Relaxed structures from a DFT study of hexamethyldisiloxane adsorbed on bare Cu(111)

They can include metastable forms and reference structures, such as a clean host or a free molecule. Learned potentials proposed many of the starting structures, and made any amorphous part.

A slab (C6Cu108H18OSi2), relaxed in r2SCAN+rVV10 with the first 54 atoms held:
135
Lattice="13.0813 0 0 -6.5407 11.3288 0 0 0 30" pbc="T T F"
Cu 2.907 0 5
Cu 7.267 0 5
Cu 11.628 0 5
Cu 0.727 1.259 5
Cu 5.087 1.259 5
Cu 9.448 1.259 5
Cu -1.454 2.518 5
Cu 2.907 2.518 5
Cu 7.267 2.518 5
Cu 0.727 3.776 5
Cu 5.087 3.776 5
Cu 9.448 3.776 5
Cu -1.454 5.035 5
Cu 2.907 5.035 5
Cu 7.267 5.035 5
Cu -3.634 6.294 5
Cu 0.727 6.294 5
Cu 5.087 6.294 5
Cu -1.454 7.553 5
Cu 2.907 7.553 5
Cu 7.267 7.553 5
Cu -3.634 8.811 5
Cu 0.727 8.811 5
Cu 5.087 8.811 5
Cu -5.814 10.07 5
Cu -1.454 10.07 5
Cu 2.907 10.07 5
Cu 1.454 0 7.056
Cu 5.814 0 7.056
Cu 10.174 0 7.056
Cu -0.727 1.259 7.056
Cu 3.634 1.259 7.056
Cu 7.994 1.259 7.056
Cu 1.454 2.518 7.056
Cu 5.814 2.518 7.056
Cu 10.174 2.518 7.056
Cu -0.727 3.776 7.056
Cu 3.634 3.776 7.056
Cu 7.994 3.776 7.056
Cu -2.907 5.035 7.056
Cu 1.454 5.035 7.056
Cu 5.814 5.035 7.056
Cu -0.727 6.294 7.056
Cu 3.634 6.294 7.056
Cu 7.994 6.294 7.056
Cu -2.907 7.553 7.056
Cu 1.454 7.553 7.056
Cu 5.814 7.553 7.056
Cu -5.087 8.811 7.056
Cu -0.727 8.811 7.056
Cu 3.634 8.811 7.056
Cu -2.907 10.07 7.056
Cu 1.454 10.07 7.056
Cu 5.814 10.07 7.056
Cu 2.171 1.248 9.098
Cu 6.535 1.247 9.099
Cu 10.894 1.246 9.099
Cu -0.009 2.507 9.098
Cu 4.352 2.506 9.101
Cu 8.715 2.504 9.1
Cu 2.171 3.765 9.102
Cu 6.534 3.763 9.1
Cu 10.893 3.764 9.1
Cu -0.009 5.024 9.098
Cu 4.352 5.024 9.099
Cu 8.713 5.021 9.1
Cu -2.19 6.279 9.099
Cu 2.172 6.283 9.1
Cu 6.532 6.279 9.1
Cu -0.008 7.54 9.1
Cu 4.353 7.539 9.1
Cu 8.711 7.536 9.098
Cu -2.188 8.797 9.102
Cu 2.175 8.799 9.099
Cu 6.532 8.796 9.101
Cu -4.37 10.055 9.098
Cu -0.008 10.056 9.102
Cu 4.353 10.056 9.1
Cu -2.185 11.314 9.1
Cu 2.176 11.316 9.098
Cu 6.532 11.313 9.099
Cu 0.707 1.24 11.126
Cu 5.077 1.241 11.131
Cu 9.437 1.239 11.14
Cu 2.894 2.5 11.14
Cu 7.26 2.5 11.138
Cu 11.614 2.498 11.14
Cu 0.709 3.76 11.135
Cu 5.077 3.762 11.135
Cu 9.436 3.757 11.141
Cu -1.467 5.014 11.141
Cu 2.896 5.02 11.137
Cu 7.256 5.016 11.141
Cu 0.715 6.274 11.139
Cu 5.076 6.275 11.14
Cu 9.435 6.272 11.139
Cu -1.465 7.527 11.137
Cu 2.896 7.533 11.141
Cu 7.255 7.53 11.14
Cu -3.649 8.785 11.131
Cu 0.719 8.788 11.135
Cu 5.075 8.791 11.14
Cu -1.465 10.048 11.143
Cu 2.896 10.049 11.141
Cu 7.253 10.048 11.14
Cu -3.647 11.308 11.121
Cu 0.722 11.308 11.131
Cu 5.072 11.309 11.139
H -2.015 10.104 13.541
H 2.918 2.261 13.568
H 5.362 1.718 13.662
H -4.508 10.627 13.662
H 1.31 2.768 14.094
H -0.416 9.596 14.098
H 6.972 1.253 14.211
H -6.116 11.128 14.187
C -1.412 9.898 14.437
C 2.297 2.461 14.453
C -5.115 10.864 14.545
C 5.962 1.497 14.554
H -1.869 9.044 14.944
H 2.745 3.307 14.98
H 6.019 2.417 15.143
H -5.2 9.949 15.138
Si 5.211 0.088 15.524
Si 2.19 0.931 15.523
O 3.697 0.498 16.001
H 0.165 1.573 16.79
H 0.698 10.794 16.797
C 1.185 1.279 17.048
C -0.329 11.067 17.052
H 1.628 2.087 17.634
H -0.763 10.243 17.623
H 1.127 0.396 17.688
H 6.249 0.613 17.703

A slab (C6Cu108H18OSi2), relaxed in r2SCAN+rVV10 with the first 54 atoms held:
135
Lattice="13.0813 0 0 -6.5407 11.3288 0 0 0 30" pbc="T T F"
Cu 2.907 0 5
Cu 7.267 0 5
Cu 11.628 0 5
Cu 0.727 1.259 5
Cu 5.087 1.259 5
Cu 9.448 1.259 5
Cu -1.454 2.518 5
Cu 2.907 2.518 5
Cu 7.267 2.518 5
Cu 0.727 3.776 5
Cu 5.087 3.776 5
Cu 9.448 3.776 5
Cu -1.454 5.035 5
Cu 2.907 5.035 5
Cu 7.267 5.035 5
Cu -3.634 6.294 5
Cu 0.727 6.294 5
Cu 5.087 6.294 5
Cu -1.454 7.553 5
Cu 2.907 7.553 5
Cu 7.267 7.553 5
Cu -3.634 8.811 5
Cu 0.727 8.811 5
Cu 5.087 8.811 5
Cu -5.814 10.07 5
Cu -1.454 10.07 5
Cu 2.907 10.07 5
Cu 1.454 0 7.056
Cu 5.814 0 7.056
Cu 10.174 0 7.056
Cu -0.727 1.259 7.056
Cu 3.634 1.259 7.056
Cu 7.994 1.259 7.056
Cu 1.454 2.518 7.056
Cu 5.814 2.518 7.056
Cu 10.174 2.518 7.056
Cu -0.727 3.776 7.056
Cu 3.634 3.776 7.056
Cu 7.994 3.776 7.056
Cu -2.907 5.035 7.056
Cu 1.454 5.035 7.056
Cu 5.814 5.035 7.056
Cu -0.727 6.294 7.056
Cu 3.634 6.294 7.056
Cu 7.994 6.294 7.056
Cu -2.907 7.553 7.056
Cu 1.454 7.553 7.056
Cu 5.814 7.553 7.056
Cu -5.087 8.811 7.056
Cu -0.727 8.811 7.056
Cu 3.634 8.811 7.056
Cu -2.907 10.07 7.056
Cu 1.454 10.07 7.056
Cu 5.814 10.07 7.056
Cu 2.173 1.246 9.1
Cu 6.532 1.243 9.099
Cu 10.892 1.243 9.098
Cu -0.006 2.505 9.099
Cu 4.353 2.504 9.1
Cu 8.712 2.503 9.103
Cu 2.175 3.763 9.101
Cu 6.532 3.761 9.099
Cu 10.892 3.761 9.101
Cu -0.004 5.021 9.098
Cu 4.354 5.022 9.1
Cu 8.712 5.019 9.101
Cu -2.186 6.283 9.1
Cu 2.176 6.281 9.098
Cu 6.533 6.282 9.1
Cu -0.007 7.54 9.102
Cu 4.354 7.54 9.101
Cu 8.711 7.541 9.098
Cu -2.187 8.798 9.102
Cu 2.175 8.798 9.099
Cu 6.532 8.8 9.101
Cu -4.37 10.06 9.098
Cu -0.008 10.056 9.1
Cu 4.352 10.056 9.1
Cu -2.189 11.317 9.098
Cu 2.171 11.313 9.098
Cu 6.532 11.317 9.099
Cu 0.717 1.236 11.14
Cu 5.075 1.238 11.141
Cu 9.436 1.232 11.134
Cu 2.897 2.496 11.14
Cu 7.251 2.494 11.137
Cu 11.619 2.49 11.129
Cu 0.718 3.754 11.14
Cu 5.075 3.755 11.14
Cu 9.435 3.754 11.145
Cu -1.462 5.014 11.126
Cu 2.897 5.014 11.139
Cu 7.25 5.013 11.133
Cu 0.722 6.274 11.134
Cu 5.075 6.274 11.14
Cu 9.435 6.275 11.125
Cu -1.463 7.534 11.143
Cu 2.897 7.533 11.139
Cu 7.253 7.534 11.139
Cu -3.648 8.798 11.13
Cu 0.72 8.794 11.137
Cu 5.075 8.792 11.141
Cu 2.896 10.049 11.141
Cu -1.464 10.056 11.136
Cu 7.255 10.052 11.139
Cu -3.645 11.309 11.14
Cu 0.716 11.309 11.14
Cu 5.076 11.307 11.141
H 9.472 4.149 13.504
H -1.456 7.161 13.528
H -0.631 4.733 13.712
H 8.621 6.517 13.706
H 9.733 2.483 14.037
H -1.73 8.817 14.083
H 8.318 8.175 14.224
H -0.307 3.096 14.279
C 9.529 3.499 14.39
C -1.534 7.796 14.423
C -0.575 4.105 14.61
C 8.565 7.171 14.585
H 8.542 3.504 14.859
H -0.559 7.784 14.916
H 0.244 4.486 15.226
H 7.733 6.821 15.201
Si -2.201 4.112 15.528
Si -2.905 7.167 15.528
O -2.553 5.639 16.007
H 11.207 2.011 16.795
H -3.283 9.259 16.796
C 10.98 3.048 17.05
C -3.043 8.224 17.053
H 10.035 3.06 17.597
H -2.106 8.227 17.614
H -1.321 3.405 17.727
H -3.828 7.853 17.716

A slab (C6Cu108H18OSi2), relaxed in r2SCAN+rVV10 with the first 54 atoms held:
135
Lattice="13.0813 0 0 -6.5407 11.3288 0 0 0 30" pbc="T T F"
Cu 2.907 0 5
Cu 7.267 0 5
Cu 11.628 0 5
Cu 0.727 1.259 5
Cu 5.087 1.259 5
Cu 9.448 1.259 5
Cu -1.454 2.518 5
Cu 2.907 2.518 5
Cu 7.267 2.518 5
Cu 0.727 3.776 5
Cu 5.087 3.776 5
Cu 9.448 3.776 5
Cu -1.454 5.035 5
Cu 2.907 5.035 5
Cu 7.267 5.035 5
Cu -3.634 6.294 5
Cu 0.727 6.294 5
Cu 5.087 6.294 5
Cu -1.454 7.553 5
Cu 2.907 7.553 5
Cu 7.267 7.553 5
Cu -3.634 8.811 5
Cu 0.727 8.811 5
Cu 5.087 8.811 5
Cu -5.814 10.07 5
Cu -1.454 10.07 5
Cu 2.907 10.07 5
Cu 1.454 0 7.056
Cu 5.814 0 7.056
Cu 10.174 0 7.056
Cu -0.727 1.259 7.056
Cu 3.634 1.259 7.056
Cu 7.994 1.259 7.056
Cu 1.454 2.518 7.056
Cu 5.814 2.518 7.056
Cu 10.174 2.518 7.056
Cu -0.727 3.776 7.056
Cu 3.634 3.776 7.056
Cu 7.994 3.776 7.056
Cu -2.907 5.035 7.056
Cu 1.454 5.035 7.056
Cu 5.814 5.035 7.056
Cu -0.727 6.294 7.056
Cu 3.634 6.294 7.056
Cu 7.994 6.294 7.056
Cu -2.907 7.553 7.056
Cu 1.454 7.553 7.056
Cu 5.814 7.553 7.056
Cu -5.087 8.811 7.056
Cu -0.727 8.811 7.056
Cu 3.634 8.811 7.056
Cu -2.907 10.07 7.056
Cu 1.454 10.07 7.056
Cu 5.814 10.07 7.056
Cu 2.171 1.243 9.097
Cu 6.535 1.245 9.101
Cu 10.893 1.244 9.098
Cu -0.007 2.505 9.105
Cu 4.356 2.504 9.1
Cu 8.716 2.504 9.099
Cu 2.171 3.766 9.097
Cu 6.535 3.764 9.101
Cu 10.893 3.764 9.099
Cu -0.008 5.023 9.102
Cu 4.355 5.023 9.099
Cu 8.715 5.022 9.099
Cu -2.189 6.282 9.099
Cu 2.171 6.284 9.098
Cu 6.534 6.28 9.1
Cu -0.009 7.542 9.099
Cu 4.352 7.54 9.099
Cu 8.712 7.538 9.1
Cu -2.189 8.798 9.099
Cu 2.172 8.8 9.1
Cu 6.532 8.796 9.099
Cu -4.37 10.053 9.098
Cu -0.007 10.057 9.1
Cu 4.352 10.055 9.099
Cu -2.186 11.315 9.1
Cu 2.174 11.316 9.1
Cu 6.532 11.314 9.101
Cu 0.714 1.235 11.14
Cu 5.078 1.236 11.14
Cu 9.436 1.238 11.141
Cu 2.895 2.497 11.117
Cu 7.259 2.498 11.138
Cu 11.611 2.497 11.135
Cu 0.714 3.759 11.143
Cu 5.079 3.759 11.138
Cu 9.435 3.756 11.141
Cu -1.47 5.016 11.136
Cu 2.896 5.021 11.127
Cu 7.258 5.016 11.138
Cu 0.715 6.28 11.137
Cu 5.078 6.279 11.137
Cu 9.435 6.274 11.141
Cu -1.466 7.532 11.139
Cu 2.896 7.535 11.139
Cu 7.256 7.532 11.141
Cu -3.646 8.789 11.139
Cu 0.716 8.792 11.14
Cu 5.075 8.792 11.14
Cu -1.463 10.045 11.136
Cu 2.896 10.05 11.141
Cu 7.255 10.044 11.137
Cu -3.646 11.303 11.126
Cu 0.718 11.308 11.137
Cu 5.072 11.307 11.136
H 1.455 0.928 13.608
H 4.023 1.016 13.594
H 1.39 3.968 13.578
H 3.948 4.074 13.615
H 5.699 1.034 14.149
H -0.282 3.967 14.149
H -0.214 0.869 14.18
H 5.625 4.124 14.164
C 0.829 0.924 14.51
C 4.658 1.031 14.49
C 0.762 3.965 14.48
C 4.586 4.075 14.509
H 4.483 0.097 15.029
H 0.95 4.902 15.009
H 1.057 0.007 15.059
H 4.371 4.992 15.062
Si 1.139 2.462 15.525
Si 4.28 2.539 15.527
O 2.709 2.5 15.993
H -0.974 2.429 16.812
H 6.391 2.581 16.816
C 0.09 2.454 17.06
C 5.328 2.553 17.064
H 0.311 1.583 17.68
H 5.148 1.661 17.668
H 0.272 3.347 17.663
H 5.104 3.425 17.682

A slab (C6Cu108H18OSi2), relaxed in r2SCAN+rVV10 with the first 54 atoms held:
135
Lattice="13.0813 0 0 -6.5407 11.3288 0 0 0 30" pbc="T T F"
Cu 2.907 0 5
Cu 7.267 0 5
Cu 11.628 0 5
Cu 0.727 1.259 5
Cu 5.087 1.259 5
Cu 9.448 1.259 5
Cu -1.454 2.518 5
Cu 2.907 2.518 5
Cu 7.267 2.518 5
Cu 0.727 3.776 5
Cu 5.087 3.776 5
Cu 9.448 3.776 5
Cu -1.454 5.035 5
Cu 2.907 5.035 5
Cu 7.267 5.035 5
Cu -3.634 6.294 5
Cu 0.727 6.294 5
Cu 5.087 6.294 5
Cu -1.454 7.553 5
Cu 2.907 7.553 5
Cu 7.267 7.553 5
Cu -3.634 8.811 5
Cu 0.727 8.811 5
Cu 5.087 8.811 5
Cu -5.814 10.07 5
Cu -1.454 10.07 5
Cu 2.907 10.07 5
Cu 1.454 0 7.056
Cu 5.814 0 7.056
Cu 10.174 0 7.056
Cu -0.727 1.259 7.056
Cu 3.634 1.259 7.056
Cu 7.994 1.259 7.056
Cu 1.454 2.518 7.056
Cu 5.814 2.518 7.056
Cu 10.174 2.518 7.056
Cu -0.727 3.776 7.056
Cu 3.634 3.776 7.056
Cu 7.994 3.776 7.056
Cu -2.907 5.035 7.056
Cu 1.454 5.035 7.056
Cu 5.814 5.035 7.056
Cu -0.727 6.294 7.056
Cu 3.634 6.294 7.056
Cu 7.994 6.294 7.056
Cu -2.907 7.553 7.056
Cu 1.454 7.553 7.056
Cu 5.814 7.553 7.056
Cu -5.087 8.811 7.056
Cu -0.727 8.811 7.056
Cu 3.634 8.811 7.056
Cu -2.907 10.07 7.056
Cu 1.454 10.07 7.056
Cu 5.814 10.07 7.056
Cu 2.171 1.246 9.1
Cu 6.532 1.248 9.099
Cu 10.893 1.245 9.1
Cu -0.009 2.502 9.099
Cu 4.352 2.506 9.1
Cu 8.713 2.503 9.099
Cu 2.172 3.763 9.101
Cu 6.533 3.763 9.1
Cu 10.891 3.759 9.097
Cu -0.007 5.02 9.1
Cu 4.355 5.022 9.099
Cu 8.713 5.019 9.099
Cu -2.189 6.279 9.1
Cu 2.174 6.279 9.1
Cu 6.534 6.28 9.1
Cu -0.008 7.536 9.1
Cu 4.356 7.539 9.099
Cu 8.714 7.538 9.101
Cu -2.189 8.798 9.102
Cu 2.176 8.799 9.098
Cu 6.535 8.798 9.1
Cu -4.369 10.058 9.099
Cu -0.008 10.059 9.098
Cu 4.354 10.056 9.102
Cu -2.188 11.317 9.102
Cu 2.174 11.315 9.1
Cu 6.533 11.316 9.1
Cu 0.714 1.238 11.14
Cu 5.075 1.243 11.138
Cu 9.438 1.241 11.141
Cu 2.895 2.496 11.14
Cu 7.257 2.499 11.14
Cu 11.616 2.496 11.141
Cu 0.715 3.751 11.136
Cu 5.077 3.756 11.141
Cu 9.436 3.754 11.14
Cu -1.467 5.007 11.13
Cu 2.9 5.011 11.137
Cu 7.256 5.014 11.14
Cu 0.717 6.271 11.138
Cu 5.078 6.272 11.139
Cu 9.431 6.27 11.136
Cu -1.467 7.531 11.135
Cu 2.901 7.53 11.131
Cu 7.255 7.532 11.14
Cu -3.65 8.793 11.135
Cu 0.715 8.79 11.123
Cu 5.079 8.791 11.138
Cu -1.465 10.052 11.138
Cu 2.898 10.052 11.141
Cu 7.255 10.05 11.14
Cu -3.648 11.31 11.139
Cu 0.718 11.315 11.13
Cu 5.076 11.31 11.14
H 1.099 6.518 13.624
H -1.745 7.605 13.584
H 1.95 8.908 13.621
H -0.936 9.967 13.653
H -2.383 6.051 14.126
H 6.178 0.217 14.194
H 0.532 4.941 14.178
H 2.556 10.468 14.178
C 0.862 5.927 14.519
C -1.986 7.01 14.476
C 2.168 9.502 14.518
C -0.694 10.563 14.543
H -2.783 7.534 15.009
H 1.792 5.797 15.078
H 2.965 8.991 15.065
H -1.62 10.701 15.108
Si -0.461 6.776 15.53
Si 0.628 9.714 15.555
O 0.085 8.24 16.027
H 7.907 0.368 16.837
H -1.237 4.785 16.777
C -0.865 5.777 17.046
C 1.005 10.696 17.088
H -1.63 6.272 17.647
H 0.019 5.644 17.674
H 1.774 10.204 17.688
H 0.115 10.808 17.712

A slab (C6Cu108H18OSi2), relaxed in rev-vdW-DF2 with the first 54 atoms held:
135
Lattice="13.2553 0 0 -6.6277 11.4794 0 0 0 30.399" pbc="T T F"
Cu 2.946 0 5.066
Cu 7.364 0 5.066
Cu 11.783 0 5.066
Cu 0.737 1.276 5.066
Cu 5.155 1.276 5.066
Cu 9.574 1.276 5.066
Cu -1.473 2.551 5.066
Cu 2.946 2.551 5.066
Cu 7.364 2.551 5.066
Cu 0.737 3.826 5.066
Cu 5.155 3.826 5.066
Cu 9.574 3.826 5.066
Cu -1.473 5.102 5.066
Cu 2.946 5.102 5.066
Cu 7.364 5.102 5.066
Cu -3.682 6.378 5.066
Cu 0.737 6.378 5.066
Cu 5.155 6.378 5.066
Cu -1.473 7.654 5.066
Cu 2.946 7.654 5.066
Cu 7.364 7.654 5.066
Cu -3.682 8.928 5.066
Cu 0.737 8.928 5.066
Cu 5.155 8.928 5.066
Cu -5.891 10.204 5.066
Cu -1.473 10.204 5.066
Cu 2.946 10.204 5.066
Cu 1.473 0 7.15
Cu 5.891 0 7.15
Cu 10.309 0 7.15
Cu -0.737 1.276 7.15
Cu 3.682 1.276 7.15
Cu 8.1 1.276 7.15
Cu 1.473 2.551 7.15
Cu 5.891 2.551 7.15
Cu 10.309 2.551 7.15
Cu -0.737 3.826 7.15
Cu 3.682 3.826 7.15
Cu 8.1 3.826 7.15
Cu -2.946 5.102 7.15
Cu 1.473 5.102 7.15
Cu 5.891 5.102 7.15
Cu -0.737 6.378 7.15
Cu 3.682 6.378 7.15
Cu 8.1 6.378 7.15
Cu -2.946 7.654 7.15
Cu 1.473 7.654 7.15
Cu 5.891 7.654 7.15
Cu -5.155 8.928 7.15
Cu -0.737 8.928 7.15
Cu 3.682 8.928 7.15
Cu -2.946 10.204 7.15
Cu 1.473 10.204 7.15
Cu 5.891 10.204 7.15
Cu 2.199 1.258 9.22
Cu 6.617 1.256 9.219
Cu 11.034 1.255 9.217
Cu -0.009 2.533 9.218
Cu 4.409 2.533 9.22
Cu 8.826 2.531 9.22
Cu 2.201 3.809 9.22
Cu 6.616 3.807 9.219
Cu 11.035 3.807 9.217
Cu -0.008 5.084 9.217
Cu 4.41 5.084 9.219
Cu 8.825 5.082 9.218
Cu -2.219 6.362 9.216
Cu 2.202 6.36 9.219
Cu 6.617 6.36 9.219
Cu -0.009 7.636 9.219
Cu 4.409 7.636 9.22
Cu 8.825 7.637 9.217
Cu -2.219 8.912 9.219
Cu 2.2 8.91 9.219
Cu 6.617 8.912 9.219
Cu -4.43 10.189 9.217
Cu -0.01 10.186 9.219
Cu 4.408 10.186 9.22
Cu -2.22 11.463 9.219
Cu 2.198 11.46 9.219
Cu 6.617 11.462 9.219
Cu 0.721 1.247 11.29
Cu 5.139 1.248 11.29
Cu 9.558 1.244 11.286
Cu 2.931 2.523 11.29
Cu 7.346 2.522 11.288
Cu 11.769 2.519 11.278
Cu 0.723 3.797 11.285
Cu 5.139 3.799 11.29
Cu 9.557 3.798 11.287
Cu -1.488 5.075 11.276
Cu 2.931 5.075 11.289
Cu 7.346 5.073 11.284
Cu 9.557 6.35 11.277
Cu 0.724 6.351 11.284
Cu 5.138 6.35 11.289
Cu -1.488 7.626 11.286
Cu 2.931 7.626 11.29
Cu 7.346 7.628 11.286
Cu -3.7 8.906 11.279
Cu 0.722 8.903 11.288
Cu 5.139 8.902 11.29
Cu -1.488 10.18 11.286
Cu 2.93 10.176 11.29
Cu 7.348 10.178 11.29
Cu -3.698 11.453 11.29
Cu 0.721 11.452 11.29
Cu 5.139 11.451 11.29
H 9.745 3.944 13.877
H -0.634 5.063 13.909
H 8.76 6.321 13.914
H -1.617 7.427 13.87
H 10.323 2.364 14.451
H 0.001 3.509 14.491
H 8.138 7.882 14.491
H -2.18 9.011 14.45
C 9.972 3.354 14.784
C -0.423 4.473 14.818
C 8.555 6.916 14.821
C -1.835 8.017 14.779
H 9.028 3.214 15.334
H -0.887 8.149 15.325
H 0.351 5.009 15.389
H 7.778 6.388 15.396
Si -1.985 4.221 15.83
Si -3.135 7.159 15.83
O -2.565 5.688 16.321
H -1.23 2.224 17.107
H -3.873 9.163 17.106
C -1.613 3.222 17.367
C -3.495 8.162 17.366
H 10.737 3.088 17.978
H -0.858 3.724 17.989
H -4.252 7.667 17.992
H -2.587 8.291 17.974

A slab (C6Cu108H18OSi2), relaxed in vdW-DF2 with the first 54 atoms held:
135
Lattice="13.7917 0 0 -6.8958 11.9439 0 0 0 31.629" pbc="T T F"
Cu 3.065 0 5.271
Cu 7.662 0 5.271
Cu 12.259 0 5.271
Cu 0.766 1.327 5.271
Cu 5.363 1.327 5.271
Cu 9.961 1.327 5.271
Cu -1.533 2.655 5.271
Cu 3.065 2.655 5.271
Cu 7.662 2.655 5.271
Cu 0.767 3.981 5.271
Cu 5.363 3.981 5.271
Cu 9.961 3.981 5.271
Cu -1.533 5.308 5.271
Cu 3.065 5.308 5.271
Cu 7.662 5.308 5.271
Cu -3.831 6.636 5.271
Cu 0.766 6.636 5.271
Cu 5.363 6.636 5.271
Cu -1.533 7.963 5.271
Cu 3.065 7.963 5.271
Cu 7.662 7.963 5.271
Cu -3.831 9.289 5.271
Cu 0.767 9.289 5.271
Cu 5.363 9.289 5.271
Cu -6.13 10.617 5.271
Cu -1.533 10.617 5.271
Cu 3.065 10.617 5.271
Cu 1.533 0 7.439
Cu 6.13 0 7.439
Cu 10.726 0 7.439
Cu -0.766 1.327 7.439
Cu 3.831 1.327 7.439
Cu 8.428 1.327 7.439
Cu 1.533 2.655 7.439
Cu 6.13 2.655 7.439
Cu 10.726 2.655 7.439
Cu -0.766 3.981 7.439
Cu 3.831 3.981 7.439
Cu 8.428 3.981 7.439
Cu -3.065 5.308 7.439
Cu 1.533 5.308 7.439
Cu 6.13 5.308 7.439
Cu -0.767 6.636 7.439
Cu 3.831 6.636 7.439
Cu 8.428 6.636 7.439
Cu -3.065 7.963 7.439
Cu 1.533 7.963 7.439
Cu 6.13 7.963 7.439
Cu -5.363 9.289 7.439
Cu -0.767 9.289 7.439
Cu 3.831 9.289 7.439
Cu -3.065 10.617 7.439
Cu 1.533 10.617 7.439
Cu 6.13 10.617 7.439
Cu 2.282 1.3 9.59
Cu 6.879 1.298 9.59
Cu 11.476 1.297 9.588
Cu -0.015 2.626 9.588
Cu 4.581 2.626 9.59
Cu 9.177 2.624 9.59
Cu 2.285 3.953 9.589
Cu 6.878 3.951 9.588
Cu 11.477 3.951 9.586
Cu -0.013 5.28 9.587
Cu 4.582 5.28 9.59
Cu 9.176 5.278 9.585
Cu -2.314 6.609 9.584
Cu 2.285 6.608 9.589
Cu 6.879 6.608 9.589
Cu -0.015 7.936 9.589
Cu 4.581 7.935 9.59
Cu 9.176 7.937 9.586
Cu -2.315 9.263 9.588
Cu 2.283 9.262 9.59
Cu 6.878 9.264 9.589
Cu -4.615 10.592 9.588
Cu -0.016 10.589 9.59
Cu 4.581 10.589 9.59
Cu -2.316 11.917 9.589
Cu 2.281 11.914 9.589
Cu 6.879 11.917 9.59
Cu 9.937 1.283 11.748
Cu 7.636 2.611 11.749
Cu 12.237 2.609 11.74
Cu 0.744 3.937 11.745
Cu 9.936 3.94 11.743
Cu -1.556 5.267 11.735
Cu 7.636 5.265 11.743
Cu 0.744 6.595 11.745
Cu 9.936 6.593 11.732
Cu -1.557 7.92 11.744
Cu 7.636 7.923 11.745
Cu -3.858 9.252 11.74
Cu -1.557 10.577 11.748
Cu 0.742 1.285 11.752
Cu 5.339 1.285 11.751
Cu 3.041 2.612 11.751
Cu 5.339 3.939 11.751
Cu 3.041 5.266 11.75
Cu 5.339 6.594 11.75
Cu 3.041 7.921 11.751
Cu 0.742 9.248 11.75
Cu 5.339 9.248 11.751
Cu 3.04 10.575 11.751
Cu 7.637 10.576 11.752
Cu -3.856 11.902 11.751
Cu 0.742 11.902 11.751
Cu 5.339 11.902 11.752
H 10.043 4.083 14.559
H -0.86 5.308 14.588
H 8.969 6.553 14.589
H -1.915 7.77 14.571
H 10.664 2.545 15.164
H -0.204 3.781 15.183
H 8.326 8.09 15.172
H -2.542 9.31 15.166
C 10.29 3.527 15.471
C -0.649 4.732 15.496
C 8.76 7.136 15.492
C -2.171 8.328 15.479
H 9.359 3.374 16.027
H -1.246 8.484 16.043
H 0.104 5.282 16.069
H 8 6.598 16.066
Si -2.222 4.456 16.51
Si -3.46 7.404 16.51
O -2.845 5.928 16.968
H -1.412 2.508 17.844
H -4.264 9.354 17.844
C -1.83 3.491 18.079
C -3.853 8.368 18.08
H 11.062 3.337 18.68
H -1.103 4.025 18.697
H 9.207 7.837 18.694
H -2.954 8.516 18.685
